Relaxed point defects in MgCd2Se2S (Cmc21)

Each is one defect in a periodic cell, named by the atoms that it adds and removes. Nearby atoms may have rearranged, and its site needn't be the most stable one. Unless it was free, the lattice is the bulk crystal's, which may come from another functional.

One interstitial O atom (Cd24Mg12OS12Se24), relaxed in r2SCAN+rVV10 with the lattice free:
73
Lattice="-12.7 0 0 0 -0.0945 13.6859 19.05 10.816 20.4526" pbc="T T T"
S 0.001 1.084 2.283
Se -8.379 1.275 2.527
Se -4.318 1.275 2.527
Se -2.03 2.327 5.858
Se 2.033 2.327 5.858
S -6.349 2.493 5.863
Cd -8.403 1.263 6.715
Cd -4.294 1.263 6.715
Mg 0.001 1.091 6.787
S 0.001 1.17 9.211
S 6.351 4.744 9.287
Se -2.036 4.89 9.331
Se 2.039 4.89 9.331
Se -8.392 1.238 9.367
Se -4.306 1.238 9.367
Cd -2.042 2.372 10.123
Cd 2.044 2.372 10.123
Mg -6.349 2.502 10.26
S -6.349 2.473 12.707
S 0.001 6.137 12.673
Se -2.079 2.387 12.769
Se 2.082 2.387 12.769
Se 4.319 5.993 12.796
Se 8.383 5.993 12.796
Mg 0.001 1.094 13.492
Cd -8.389 1.22 13.568
Cd -4.309 1.22 13.568
Cd -2.039 4.903 13.557
Cd 2.041 4.903 13.557
Mg 6.351 4.711 13.69
S 6.351 4.718 16.132
S 12.701 8.343 16.105
Se -2.05 4.844 16.202
Se 2.053 4.844 16.202
Se 4.347 8.534 16.178
Se 8.356 8.534 16.178
Cd -2.011 2.286 16.882
Cd 2.014 2.286 16.882
Cd 4.318 6.012 16.969
Cd 8.385 6.012 16.969
Mg -6.349 2.479 17.106
Mg 0.001 6.1 17.083
S 0.001 6.07 19.529
S 6.351 8.941 19.494
Se 4.274 5.821 19.614
Se 8.429 5.821 19.614
Se 10.671 9.6 19.561
Se 14.732 9.6 19.561
Cd -1.996 4.732 20.366
Cd 1.998 4.732 20.366
Mg 6.351 4.629 20.529
Cd 4.098 8.301 20.491
Cd 8.605 8.301 20.491
Mg 12.701 8.323 20.478
S 12.701 8.304 22.925
Se 4.267 8.418 23.1
Se 8.436 8.418 23.1
Cd 4.299 5.88 23.839
Cd 8.403 5.88 23.839
Cd 10.692 9.585 23.815
Cd 14.71 9.585 23.815
Mg 6.351 9.71 23.841
Mg 0.001 6.066 23.912
S 6.351 9.668 26.293
Se 10.664 9.538 26.456
Se 14.738 9.538 26.456
Cd 4.323 8.438 27.211
Cd 8.38 8.438 27.211
Mg 12.701 8.271 27.349
Cd 10.643 9.521 30.581
Cd 14.76 9.521 30.581
Mg 6.351 9.812 30.771
O 6.351 10.45 32.648
